Relaxed structures: P4/mbm RbAlF4(111) on Fd-3m C(100)

1 cell of RbAlF4(111) on 8 of C(100), with [1-10] along [010]; the film is strained by −0.8% and −1.0% in the plane and +0.4% along its normal. The learned potential PET-MAD placed the film on the substrate, for up to three pairs of terminations. DFT then relaxed up to 6 Å on each side of the interface, with the rest of the substrate held and the rest of the film rigid, and the same atoms of each slab alone.

The interface (12 Al, 128 C, 48 F, 16 H and 12 Rb atoms), relaxed in r2SCAN+rVV10:
216
Lattice="-5.0329 5.0329 0 -2.5165 -7.5494 0 0 0 48" pbc="T T F"
H -2.762 -6.29 6.74
H -5.279 -3.773 6.74
H -2.762 -3.773 6.74
H -5.279 -1.257 6.74
H -2.762 -1.257 6.74
H -5.279 1.26 6.74
H -2.762 1.26 6.74
H -5.279 3.776 6.74
H -3.878 -3.777 7.505
H -1.362 -3.777 7.505
H -6.395 -1.261 7.505
H -3.878 -1.261 7.505
H -1.362 -1.261 7.505
H -3.878 1.256 7.505
H -1.362 1.256 7.505
H -3.878 3.772 7.505
C -2.368 -6.29 7.757
C -4.884 -3.774 7.757
C -2.368 -3.774 7.757
C -4.884 -1.257 7.757
C -2.368 -1.257 7.757
C -4.884 1.259 7.757
C -2.368 1.259 7.757
C -4.884 3.776 7.757
C -2.522 -5.032 8.592
C -5.038 -2.516 8.592
C -2.522 -2.516 8.592
C -5.038 0.001 8.592
C -2.522 0.001 8.592
C -0.005 0.001 8.592
C -5.038 2.517 8.592
C -2.522 2.517 8.592
C -3.776 -5.032 9.491
C -6.293 -2.516 9.491
C -3.776 -2.516 9.491
C -1.26 -2.516 9.491
C -6.293 0 9.491
C -3.776 0 9.491
C -1.26 0 9.491
C -3.776 2.517 9.491
C -3.774 -3.775 10.374
C -1.258 -3.775 10.374
C -6.291 -1.258 10.374
C -3.774 -1.258 10.374
C -1.258 -1.258 10.374
C -3.774 1.258 10.374
C -1.258 1.258 10.374
C -3.774 3.774 10.374
C -2.517 -6.292 11.262
C -5.033 -3.775 11.262
C -2.517 -3.775 11.262
C -5.033 -1.259 11.262
C -2.517 -1.259 11.262
C -5.033 1.258 11.262
C -2.517 1.258 11.262
C -5.033 3.774 11.262
C -2.517 -5.033 12.148
C -5.033 -2.516 12.148
C -2.517 -2.517 12.148
C -5.033 0 12.148
C -2.517 0 12.148
C 0 0 12.148
C -5.033 2.517 12.148
C -2.517 2.517 12.148
C -3.775 -5.033 13.038
C -6.291 -2.516 13.038
C -3.775 -2.516 13.038
C -1.258 -2.517 13.038
C -6.291 0 13.038
C -3.775 0 13.038
C -1.258 0 13.038
C -3.775 2.517 13.038
C -3.775 -3.775 13.928
C -1.258 -3.775 13.928
C -6.291 -1.258 13.928
C -3.775 -1.258 13.928
C -1.258 -1.258 13.928
C -3.775 1.258 13.928
C -1.258 1.258 13.928
C -3.775 3.775 13.928
C -2.517 -6.291 14.818
C -5.033 -3.775 14.818
C -2.517 -3.775 14.818
C -5.033 -1.258 14.818
C -2.517 -1.258 14.818
C -5.033 1.258 14.818
C -2.517 1.258 14.818
C -5.033 3.775 14.818
C -2.517 -5.033 15.707
C -5.033 -2.516 15.707
C -2.517 -2.517 15.707
C -5.033 0 15.707
C -2.517 0 15.707
C 0 0 15.707
C -5.033 2.517 15.707
C -2.517 2.517 15.707
C -3.775 -5.033 16.597
C -6.291 -2.516 16.597
C -3.775 -2.516 16.597
C -1.258 -2.517 16.597
C -6.291 0 16.597
C -3.775 0 16.597
C -1.258 0 16.597
C -3.775 2.517 16.597
C -3.765 -3.774 17.487
C -1.265 -3.774 17.488
C -6.284 -1.258 17.488
C -3.782 -1.258 17.487
C -1.252 -1.259 17.487
C -3.77 1.259 17.486
C -1.266 1.258 17.486
C -3.781 3.774 17.487
C -2.517 -6.293 18.348
C -5.031 -3.775 18.347
C -2.517 -1.257 18.349
C -5.034 1.259 18.349
C -2.515 -3.775 18.406
C -5.032 -1.258 18.405
C -2.519 1.257 18.401
C -5.032 3.775 18.403
C -2.514 -7.464 19.275
C -2.517 -5.121 19.271
C -5.033 -4.947 19.273
C -5.033 -2.604 19.271
C -2.517 -2.428 19.273
C -2.518 -0.087 19.276
C -5.034 0.088 19.273
C -5.032 2.431 19.275
C -3.775 -5.038 20.217
C -6.29 -2.519 20.218
C -3.776 -2.518 20.216
C -1.259 -2.514 20.218
C -6.292 0 20.217
C -3.775 0.003 20.218
C -1.258 -0.001 20.217
C -3.773 2.518 20.215
C -3.212 -3.777 20.887
C -1.822 -3.774 20.886
C -5.726 -1.259 20.88
C -4.338 -1.258 20.886
C -0.689 -1.257 20.883
C -3.21 1.26 20.889
C -1.827 1.255 20.879
C -4.336 3.775 20.895
F -2.923 -6.413 23.025
F -2.083 -0.961 23.395
F -4.577 1.484 23.42
F -4.653 3.907 24.066
Rb -2.156 -3.683 24.193
Rb -4.769 -1.182 24.206
Al -0.994 0.088 24.294
Al -3.614 2.496 24.395
F -4.807 -3.958 24.478
F -2.457 1.163 24.716
F -2.5 -6.54 25.444
F -1.478 -0.943 25.839
F -4.28 2.338 26.019
F -5.791 0.289 26.485
F -3.432 -2.324 26.572
F -3.394 0.186 27.154
Rb -3.544 -5.003 27.417
Al -2.298 -1.248 27.417
Rb -6.042 -2.44 27.497
Al -4.782 1.304 27.492
F -1.185 -2.655 27.768
F -1.197 -0.193 28.3
F -3.741 2.371 28.413
F -3.191 -1.609 29.005
F -5.162 0.388 29.015
F -2.113 -6.069 29.685
F -4.611 -3.581 29.697
F -2.14 -3.606 30.257
Al -3.545 -2.493 30.572
Al -6.061 0.023 30.572
Rb -2.288 1.28 30.57
Rb -4.803 3.797 30.571
F -4.952 -1.385 30.888
F -2.477 -1.406 31.447
F -4.975 1.082 31.459
F -1.928 -5.378 32.129
F -3.898 -3.381 32.139
F -0.831 0.199 32.82
F -3.365 2.744 32.809
F -5.909 -2.342 33.38
Al -2.281 -6.263 33.695
Al -4.797 -3.746 33.696
Rb -1.024 -2.49 33.694
Rb -3.54 0.028 33.694
F -3.688 -5.155 34.012
F -3.711 -2.687 34.583
F -6.246 -0.142 34.571
F -2.635 -7.15 35.263
F -5.697 -4.115 35.252
F -2.102 -1.025 35.933
F -4.6 1.463 35.944
F -2.125 1.447 36.487
Rb -4.832 -1.283 36.757
Al -1.02 0.041 36.848
Al -3.535 2.54 36.805
Rb -2.28 -3.724 36.9
F -4.919 3.669 37.136
F -2.424 -6.42 37.716
F -5.023 -4 37.796
F -3.992 1.524 38.318
F -1.883 -0.296 38.397
F -3.414 -2.177 38.912
F -0.882 -2.391 39.494
F -6.033 0.219 39.825
Al -4.733 1.347 39.902
Rb -6.117 -2.53 40.041
Al -2.31 -1.277 39.998
Rb -3.668 -4.973 40.257
F -3.658 -0.027 40.309
F -1.177 -0.202 40.811
F -3.871 2.392 40.941
F -2.779 -2.341 41.293

The slab of Fd-3m C(100) alone (128 C and 16 H atoms), relaxed in r2SCAN+rVV10:
144
Lattice="-5.0329 5.0329 0 -2.5165 -7.5494 0 0 0 28" pbc="T T F"
H -2.762 -6.29 6.921
H -5.279 -3.773 6.921
H -2.762 -3.773 6.921
H -5.279 -1.257 6.921
H -2.762 -1.257 6.921
H -5.279 1.26 6.921
H -2.762 1.26 6.921
H -5.279 3.776 6.921
H -3.878 -3.777 7.686
H -1.362 -3.777 7.686
H -6.395 -1.261 7.686
H -3.878 -1.261 7.686
H -1.362 -1.261 7.686
H -3.878 1.256 7.686
H -1.362 1.256 7.686
H -3.878 3.772 7.686
C -2.368 -6.29 7.938
C -4.884 -3.774 7.938
C -2.368 -3.774 7.938
C -4.884 -1.257 7.938
C -2.368 -1.257 7.938
C -4.884 1.259 7.938
C -2.368 1.259 7.938
C -4.884 3.776 7.938
C -2.522 -5.032 8.773
C -5.038 -2.516 8.773
C -2.522 -2.516 8.773
C -5.038 0.001 8.773
C -2.522 0.001 8.773
C -0.005 0.001 8.773
C -5.038 2.517 8.773
C -2.522 2.517 8.773
C -3.776 -5.032 9.672
C -6.293 -2.516 9.672
C -3.776 -2.516 9.672
C -1.26 -2.516 9.672
C -6.293 0 9.672
C -3.776 0 9.672
C -1.26 0 9.672
C -3.776 2.517 9.672
C -3.774 -3.775 10.556
C -1.258 -3.775 10.556
C -6.291 -1.258 10.556
C -3.774 -1.258 10.556
C -1.258 -1.258 10.556
C -3.774 1.258 10.556
C -1.258 1.258 10.556
C -3.774 3.774 10.556
C -2.517 -6.292 11.444
C -5.033 -3.775 11.444
C -2.517 -3.775 11.444
C -5.033 -1.259 11.444
C -2.517 -1.259 11.444
C -5.033 1.258 11.444
C -2.517 1.258 11.444
C -5.033 3.774 11.444
C -2.517 -5.033 12.329
C -5.033 -2.516 12.329
C -2.517 -2.517 12.329
C -5.033 0 12.329
C -2.517 0 12.329
C 0 0 12.329
C -5.033 2.517 12.329
C -2.517 2.517 12.329
C -3.775 -5.033 13.219
C -6.291 -2.516 13.219
C -3.775 -2.516 13.219
C -1.258 -2.517 13.219
C -6.291 0 13.219
C -3.775 0 13.219
C -1.258 0 13.219
C -3.775 2.517 13.219
C -3.775 -3.775 14.109
C -1.258 -3.775 14.109
C -6.291 -1.258 14.109
C -3.775 -1.258 14.109
C -1.258 -1.258 14.109
C -3.775 1.258 14.109
C -1.258 1.258 14.109
C -3.775 3.775 14.109
C -2.517 -6.291 14.999
C -5.033 -3.775 14.999
C -2.517 -3.775 14.999
C -5.033 -1.258 14.999
C -2.517 -1.258 14.999
C -5.033 1.258 14.999
C -2.517 1.258 14.999
C -5.033 3.775 14.999
C -2.517 -5.033 15.888
C -5.033 -2.516 15.888
C -2.517 -2.517 15.888
C -5.033 0 15.888
C -2.517 0 15.888
C 0 0 15.888
C -5.033 2.517 15.888
C -2.517 2.517 15.888
C -3.775 -5.033 16.778
C -6.291 -2.516 16.778
C -3.775 -2.516 16.778
C -1.258 -2.517 16.778
C -6.291 0 16.778
C -3.775 0 16.778
C -1.258 0 16.778
C -3.775 2.517 16.778
C -3.768 -3.775 17.668
C -1.264 -3.774 17.667
C -6.285 -1.258 17.667
C -3.78 -1.258 17.667
C -1.251 -1.258 17.667
C -3.769 1.258 17.667
C -1.266 1.258 17.668
C -3.781 3.775 17.667
C -2.517 -6.29 18.529
C -5.033 -3.774 18.53
C -2.516 -1.26 18.529
C -5.032 1.259 18.531
C -2.515 -3.776 18.584
C -5.033 -1.256 18.582
C -2.517 1.259 18.586
C -5.033 3.775 18.585
C -2.518 -7.461 19.455
C -2.517 -5.121 19.456
C -5.033 -4.944 19.456
C -5.034 -2.602 19.454
C -2.518 -2.43 19.454
C -2.517 -0.089 19.454
C -5.034 0.088 19.455
C -5.035 2.429 19.457
C -3.775 -5.033 20.4
C -6.292 -2.515 20.398
C -3.775 -2.515 20.398
C -1.261 -2.514 20.399
C -6.291 -0.001 20.4
C -3.776 0.001 20.398
C -1.259 -0.001 20.398
C -3.775 2.518 20.399
C -3.208 -3.774 21.067
C -1.822 -3.774 21.069
C -5.727 -1.259 21.071
C -4.341 -1.257 21.069
C -0.693 -1.258 21.07
C -3.21 1.259 21.068
C -1.824 1.258 21.068
C -4.34 3.776 21.07

The strained slab of P4/mbm RbAlF4(111) alone (12 Al, 48 F and 12 Rb atoms), relaxed in r2SCAN+rVV10:
72
Lattice="-5.0329 5.0329 0 -2.5165 -7.5494 0 0 0 32" pbc="T T F"
F -3.031 -6.374 6.866
F -4.46 1.474 7.24
F -2.139 -0.931 7.318
Rb -2.15 -3.692 7.849
F -4.687 3.888 7.841
Rb -4.756 -1.14 8.1
Al -0.997 0.113 8.148
F -4.819 -3.889 8.316
Al -3.597 2.529 8.259
F -2.406 1.242 8.667
F -2.407 -6.559 9.25
F -1.44 -0.892 9.72
F -4.297 2.389 9.864
F -5.828 0.366 10.32
F -3.401 -2.311 10.414
F -3.435 0.189 10.985
Rb -3.537 -4.992 11.222
Al -2.296 -1.214 11.271
Al -4.791 1.342 11.341
Rb -6.019 -2.396 11.381
F -1.164 -2.594 11.66
F -1.227 -0.131 12.161
F -3.718 2.385 12.252
F -3.198 -1.579 12.857
F -5.169 0.418 12.867
F -2.12 -6.039 13.538
F -4.618 -3.551 13.549
F -2.147 -3.575 14.109
Al -3.552 -2.463 14.424
Al -6.068 0.053 14.424
Rb -2.295 1.31 14.423
Rb -4.811 3.827 14.423
F -4.959 -1.355 14.74
F -2.484 -1.376 15.3
F -4.982 1.112 15.311
F -1.935 -5.348 15.981
F -3.905 -3.351 15.991
F -0.838 0.229 16.673
F -3.373 2.774 16.662
F -5.916 -2.312 17.233
Al -2.288 -6.232 17.548
Al -4.804 -3.716 17.548
Rb -1.031 -2.46 17.547
Rb -3.547 0.058 17.547
F -3.695 -5.125 17.864
F -3.718 -2.657 18.435
F -6.253 -0.112 18.423
F -2.642 -7.12 19.115
F -5.704 -4.085 19.105
F -2.109 -0.995 19.785
F -4.608 1.493 19.797
F -2.132 1.477 20.339
Rb -4.839 -1.253 20.61
Al -1.027 0.071 20.701
Al -3.543 2.57 20.657
Rb -2.287 -3.694 20.752
F -4.927 3.699 20.988
F -2.431 -6.39 21.569
F -5.03 -3.97 21.648
F -1.89 -0.266 22.249
F -3.999 1.554 22.171
F -3.421 -2.147 22.764
F -0.889 -2.361 23.346
F -6.04 0.249 23.678
Al -4.74 1.377 23.755
Rb -6.124 -2.5 23.894
Al -2.317 -1.247 23.851
Rb -3.675 -4.943 24.109
F -3.665 0.003 24.162
F -1.184 -0.172 24.663
F -3.878 2.422 24.793
F -2.786 -2.311 25.146
